Relaxed structures: Fm-3m MgO(100) on Fm-3m GeTe(100)

10 cells of MgO(100) on 5 of GeTe(100), with [021] along [01-3]; the film is strained by +0.4% and +0.4% in the plane and +0.0% along its normal. The learned potential PET-MAD placed the film on the substrate, for up to three pairs of terminations. DFT then relaxed up to 6 Å on each side of the interface, with the rest of the substrate held and the rest of the film rigid, and the same atoms of each slab alone.

The interface (40 Ge, 90 Mg, 90 O and 40 Te atoms), relaxed in r2SCAN+rVV10:
260
Lattice="4.2036 8.4071 0 -8.4071 4.2036 0 0 0 56" pbc="T T F"
Te -4.203 4.084 7.606
Te 0.001 4.084 7.606
Te -4.203 8.287 7.606
Te 0.001 8.288 7.606
Te -4.203 12.491 7.606
Ge -2.101 2.268 7.778
Ge -6.304 6.472 7.778
Ge -2.101 6.472 7.778
Ge 2.103 6.472 7.778
Ge -2.101 10.676 7.778
Ge -0.004 0.092 10.44
Ge -4.208 4.295 10.44
Ge -0.004 4.295 10.44
Ge -4.208 8.499 10.44
Ge -0.004 8.499 10.44
Te -2.101 2.001 10.56
Te -6.305 6.205 10.56
Te -2.101 6.205 10.56
Te 2.102 6.205 10.56
Te -2.101 10.408 10.56
Te 0 0 13.582
Ge -2.102 2.102 13.582
Te -4.204 4.204 13.582
Te 0 4.204 13.582
Ge -6.305 6.305 13.582
Ge -2.102 6.305 13.582
Ge 2.102 6.305 13.582
Te -4.204 8.407 13.582
Te 0 8.407 13.582
Ge -2.102 10.509 13.582
Ge 0 0 16.555
Te -2.102 2.102 16.555
Ge -4.204 4.204 16.555
Ge 0 4.204 16.555
Te -6.305 6.305 16.555
Te -2.102 6.305 16.555
Te 2.102 6.305 16.555
Ge -4.204 8.407 16.555
Ge 0 8.407 16.555
Te -2.102 10.509 16.555
Te 0 0 19.527
Ge -2.102 2.102 19.527
Te -4.204 4.204 19.527
Te 0 4.204 19.527
Ge -6.305 6.305 19.527
Ge -2.102 6.305 19.527
Ge 2.102 6.305 19.527
Te -4.204 8.407 19.527
Te 0 8.407 19.527
Ge -2.102 10.509 19.527
Ge 0 0 22.5
Te -2.102 2.102 22.5
Ge -4.204 4.204 22.5
Ge 0 4.204 22.5
Te -6.305 6.305 22.5
Te -2.102 6.305 22.5
Te 2.102 6.305 22.5
Ge -4.204 8.407 22.5
Ge 0 8.407 22.5
Te -2.102 10.509 22.5
Te -4.207 4.154 25.526
Te -4.207 12.569 25.539
Ge -2.109 2.191 25.636
Te -0.006 4.152 25.583
Ge -6.293 6.396 25.637
Ge -2.115 6.416 25.64
Ge 2.11 6.419 25.643
Te -4.213 8.366 25.562
Te -0.012 8.361 25.554
Ge -2.096 10.614 25.574
Ge 0.041 0.145 28.342
Ge -4.207 4.342 28.33
Ge 0.001 4.389 28.349
Ge -4.176 8.604 28.368
Ge -0.008 8.589 28.362
Te -2.114 2.044 28.473
Te -6.302 6.241 28.47
Te -2.121 6.256 28.466
Te 2.098 6.271 28.462
Te -2.106 10.476 28.455
O -4.559 3.478 31.634
O -7.519 3.899 31.635
O -0.774 8.926 31.628
O -3.736 9.344 31.628
Mg -2.044 10.618 31.637
Mg -0.369 1.376 31.702
Mg -3.295 1.792 31.674
O 1.308 2.633 31.693
O -1.618 3.059 31.692
Mg 0.057 4.306 31.723
Mg -2.877 4.734 31.698
Mg -5.83 5.159 31.676
O 1.734 5.559 31.688
O -1.191 5.985 31.686
O -4.146 6.41 31.665
Mg 3.412 6.832 31.674
Mg 0.484 7.245 31.694
Mg -2.463 7.662 31.67
Mg -5.416 8.084 31.697
O 2.16 8.512 31.666
O -2.045 10.614 33.749
O -0.365 1.363 33.783
O -3.311 1.789 33.769
Mg -1.626 3.05 33.779
Mg -4.569 3.469 33.759
Mg -7.509 3.886 33.759
O 0.058 4.31 33.797
O -2.889 4.732 33.781
O -5.829 5.145 33.771
Mg 1.741 5.569 33.777
Mg -1.202 5.994 33.777
Mg -4.146 6.411 33.767
Mg -7.089 6.829 33.779
O 0.479 7.256 33.78
O -2.462 7.678 33.767
O -5.402 8.091 33.781
Mg 2.159 8.513 33.768
Mg -0.783 8.935 33.757
Mg -3.724 9.353 33.758
O -4.982 11.033 33.769
Mg -0.363 1.364 35.868
Mg -3.308 1.787 35.865
O -1.627 3.047 35.872
O -4.569 3.467 35.866
O -7.508 3.886 35.866
Mg 0.058 4.309 35.871
Mg -2.887 4.73 35.868
Mg -5.827 5.147 35.865
O 1.741 5.572 35.872
O -1.205 5.993 35.872
O -4.146 6.411 35.869
O -7.087 6.829 35.872
Mg 0.478 7.254 35.867
Mg -2.464 7.675 35.865
Mg -5.404 8.092 35.868
O 2.159 8.512 35.869
O -0.785 8.935 35.866
O -3.723 9.354 35.866
Mg -2.044 10.614 35.862
Mg -4.984 11.034 35.865
O -0.363 1.366 37.963
O -3.305 1.787 37.963
Mg -1.624 3.048 37.963
Mg -4.566 3.468 37.963
Mg -7.509 3.889 37.963
O 0.057 4.309 37.963
O -2.885 4.729 37.963
O -5.828 5.149 37.963
Mg 1.739 5.57 37.963
Mg -1.204 5.99 37.963
Mg -4.146 6.411 37.963
Mg -7.089 6.831 37.963
O 0.478 7.251 37.963
O -2.465 7.672 37.963
O -5.407 8.092 37.963
Mg 2.159 8.512 37.963
Mg -0.783 8.933 37.963
Mg -3.726 9.353 37.963
O -2.044 10.614 37.963
O -4.987 11.034 37.963
Mg -0.363 1.366 40.055
Mg -3.305 1.787 40.055
O -1.624 3.048 40.055
O -4.566 3.468 40.055
O -7.509 3.889 40.055
Mg 0.057 4.309 40.055
Mg -2.885 4.729 40.055
Mg -5.828 5.149 40.055
O 1.739 5.57 40.055
O -1.204 5.99 40.055
O -4.146 6.411 40.055
O -7.089 6.831 40.055
Mg 0.478 7.251 40.055
Mg -2.465 7.672 40.055
Mg -5.407 8.092 40.055
O 2.159 8.512 40.055
O -0.783 8.933 40.055
O -3.726 9.353 40.055
Mg -2.044 10.614 40.055
Mg -4.987 11.034 40.055
O -0.363 1.366 42.148
O -3.305 1.787 42.148
Mg -1.624 3.048 42.148
Mg -4.566 3.468 42.148
Mg -7.509 3.889 42.148
O 0.057 4.309 42.148
O -2.885 4.729 42.148
O -5.828 5.149 42.148
Mg 1.739 5.57 42.148
Mg -1.204 5.99 42.148
Mg -4.146 6.411 42.148
Mg -7.089 6.831 42.148
O 0.478 7.251 42.148
O -2.465 7.672 42.148
O -5.407 8.092 42.148
Mg 2.159 8.512 42.148
Mg -0.783 8.933 42.148
Mg -3.726 9.353 42.148
O -2.044 10.614 42.148
O -4.987 11.034 42.148
Mg -0.365 1.366 44.243
Mg -3.308 1.786 44.243
O -1.626 3.047 44.225
O -4.569 3.468 44.225
O -7.511 3.888 44.225
Mg 0.055 4.309 44.243
Mg -2.887 4.729 44.243
Mg -5.83 5.149 44.243
O 1.737 5.57 44.225
O -1.206 5.99 44.225
O -4.148 6.41 44.225
O -7.091 6.83 44.225
Mg 0.476 7.251 44.243
Mg -2.467 7.672 44.243
Mg -5.409 8.092 44.243
O 2.157 8.512 44.225
O -0.785 8.932 44.225
O -3.728 9.353 44.225
Mg -2.046 10.614 44.243
Mg -4.989 11.034 44.243
O -0.366 1.366 46.314
O -3.309 1.786 46.314
Mg -1.626 3.048 46.333
Mg -4.569 3.468 46.333
Mg -7.511 3.889 46.333
O 0.054 4.308 46.314
O -2.888 4.729 46.314
O -5.831 5.149 46.314
Mg 1.736 5.57 46.333
Mg -1.206 5.99 46.333
Mg -4.148 6.411 46.333
Mg -7.091 6.831 46.333
O 0.475 7.251 46.314
O -2.468 7.671 46.314
O -5.41 8.092 46.314
Mg 2.157 8.513 46.333
Mg -0.786 8.933 46.333
Mg -3.728 9.353 46.333
O -2.047 10.614 46.314
O -4.99 11.034 46.314
Mg -0.366 1.366 48.416
Mg -3.308 1.787 48.416
O -1.626 3.048 48.433
O -4.569 3.468 48.433
O -7.511 3.888 48.433
Mg 0.055 4.309 48.416
Mg -2.888 4.729 48.416
Mg -5.83 5.15 48.416
O 1.736 5.57 48.433
O -1.206 5.99 48.433
O -4.148 6.411 48.433
O -7.091 6.831 48.433
Mg 0.475 7.251 48.416
Mg -2.467 7.672 48.416
Mg -5.41 8.092 48.416
O 2.157 8.512 48.433
O -0.786 8.933 48.433
O -3.728 9.353 48.433
Mg -2.047 10.614 48.416
Mg -4.989 11.035 48.416

The strained slab of Fm-3m MgO(100) alone (90 Mg and 90 O atoms), relaxed in r2SCAN+rVV10:
180
Lattice="4.2036 8.4071 0 -8.4071 4.2036 0 0 0 30.24" pbc="T T F"
O -1.622 3.047 6.718
O -4.564 3.468 6.718
O -7.507 3.888 6.718
O 1.741 5.569 6.718
O -1.202 5.99 6.718
O -4.144 6.41 6.718
O -7.086 6.83 6.718
O 2.161 8.512 6.718
O -0.781 8.932 6.718
O -3.724 9.352 6.718
Mg -0.361 1.366 6.759
Mg -3.303 1.786 6.759
Mg 0.06 4.308 6.759
Mg -2.883 4.729 6.759
Mg -5.825 5.149 6.759
Mg 0.48 7.251 6.759
Mg -2.462 7.671 6.759
Mg -5.405 8.091 6.759
Mg -2.042 10.614 6.759
Mg -4.985 11.034 6.759
O -0.361 1.366 8.84
O -3.303 1.786 8.84
Mg -1.622 3.047 8.833
Mg -4.564 3.468 8.833
Mg -7.507 3.888 8.833
O 0.06 4.308 8.84
O -2.883 4.729 8.84
O -5.825 5.149 8.84
Mg 1.741 5.569 8.833
Mg -1.201 5.99 8.833
Mg -4.144 6.41 8.833
Mg -7.086 6.83 8.833
O 0.48 7.251 8.84
O -2.462 7.671 8.84
O -5.405 8.091 8.84
Mg 2.161 8.512 8.833
Mg -0.781 8.932 8.833
Mg -3.723 9.352 8.833
O -2.042 10.614 8.84
O -4.985 11.034 8.84
Mg -0.36 1.366 10.933
Mg -3.303 1.786 10.933
O -1.622 3.047 10.932
O -4.564 3.467 10.932
O -7.507 3.888 10.932
Mg 0.06 4.308 10.933
Mg -2.883 4.729 10.933
Mg -5.825 5.149 10.933
O 1.741 5.569 10.932
O -1.201 5.99 10.932
O -4.144 6.41 10.932
O -7.086 6.83 10.932
Mg 0.48 7.251 10.933
Mg -2.462 7.671 10.933
Mg -5.405 8.091 10.933
O 2.162 8.512 10.932
O -0.781 8.932 10.932
O -3.723 9.352 10.932
Mg -2.042 10.614 10.933
Mg -4.984 11.034 10.933
O -0.36 1.366 13.028
O -3.303 1.786 13.028
Mg -1.621 3.047 13.028
Mg -4.564 3.467 13.028
Mg -7.506 3.888 13.028
O 0.06 4.308 13.028
O -2.882 4.729 13.028
O -5.825 5.149 13.028
Mg 1.741 5.569 13.028
Mg -1.201 5.99 13.028
Mg -4.144 6.41 13.028
Mg -7.086 6.83 13.028
O 0.48 7.251 13.028
O -2.462 7.671 13.028
O -5.405 8.091 13.028
Mg 2.162 8.512 13.028
Mg -0.781 8.932 13.028
Mg -3.723 9.352 13.028
O -2.042 10.614 13.028
O -4.984 11.034 13.028
Mg -0.36 1.366 15.12
Mg -3.303 1.786 15.12
O -1.621 3.047 15.12
O -4.564 3.467 15.12
O -7.506 3.888 15.12
Mg 0.06 4.308 15.12
Mg -2.882 4.729 15.12
Mg -5.825 5.149 15.12
O 1.741 5.569 15.12
O -1.201 5.99 15.12
O -4.144 6.41 15.12
O -7.086 6.83 15.12
Mg 0.48 7.251 15.12
Mg -2.462 7.671 15.12
Mg -5.405 8.091 15.12
O 2.162 8.512 15.12
O -0.781 8.932 15.12
O -3.723 9.352 15.12
Mg -2.042 10.614 15.12
Mg -4.984 11.034 15.12
O -0.36 1.366 17.212
O -3.303 1.786 17.212
Mg -1.621 3.047 17.212
Mg -4.564 3.467 17.212
Mg -7.506 3.888 17.212
O 0.06 4.308 17.212
O -2.882 4.729 17.212
O -5.825 5.149 17.212
Mg 1.741 5.569 17.212
Mg -1.201 5.99 17.212
Mg -4.144 6.41 17.212
Mg -7.086 6.83 17.212
O 0.48 7.251 17.212
O -2.462 7.671 17.212
O -5.405 8.091 17.212
Mg 2.162 8.512 17.212
Mg -0.781 8.932 17.212
Mg -3.723 9.352 17.212
O -2.042 10.614 17.212
O -4.984 11.034 17.212
Mg -0.362 1.365 19.307
Mg -3.305 1.786 19.307
O -1.623 3.047 19.29
O -4.566 3.467 19.29
O -7.508 3.887 19.29
Mg 0.058 4.308 19.307
Mg -2.885 4.728 19.307
Mg -5.827 5.149 19.307
O 1.739 5.569 19.29
O -1.203 5.989 19.29
O -4.146 6.41 19.29
O -7.088 6.83 19.29
Mg 0.478 7.251 19.307
Mg -2.464 7.671 19.307
Mg -5.407 8.091 19.307
O 2.16 8.511 19.29
O -0.783 8.932 19.29
O -3.725 9.352 19.29
Mg -2.044 10.613 19.307
Mg -4.986 11.034 19.307
O -0.363 1.365 21.378
O -3.306 1.786 21.378
Mg -1.624 3.047 21.397
Mg -4.566 3.468 21.397
Mg -7.509 3.888 21.397
O 0.057 4.308 21.378
O -2.886 4.728 21.378
O -5.828 5.149 21.378
Mg 1.739 5.569 21.397
Mg -1.203 5.99 21.397
Mg -4.146 6.41 21.397
Mg -7.088 6.831 21.397
O 0.477 7.25 21.378
O -2.465 7.671 21.378
O -5.408 8.091 21.378
Mg 2.159 8.512 21.397
Mg -0.783 8.932 21.397
Mg -3.726 9.353 21.397
O -2.045 10.613 21.378
O -4.987 11.034 21.378
Mg -0.363 1.366 23.481
Mg -3.305 1.786 23.481
O -1.624 3.047 23.498
O -4.566 3.467 23.498
O -7.509 3.888 23.498
Mg 0.057 4.308 23.481
Mg -2.885 4.729 23.481
Mg -5.828 5.149 23.481
O 1.739 5.569 23.498
O -1.203 5.99 23.498
O -4.146 6.41 23.498
O -7.088 6.83 23.498
Mg 0.478 7.251 23.481
Mg -2.465 7.671 23.481
Mg -5.407 8.091 23.481
O 2.159 8.512 23.498
O -0.783 8.932 23.498
O -3.725 9.353 23.498
Mg -2.044 10.614 23.481
Mg -4.987 11.034 23.481
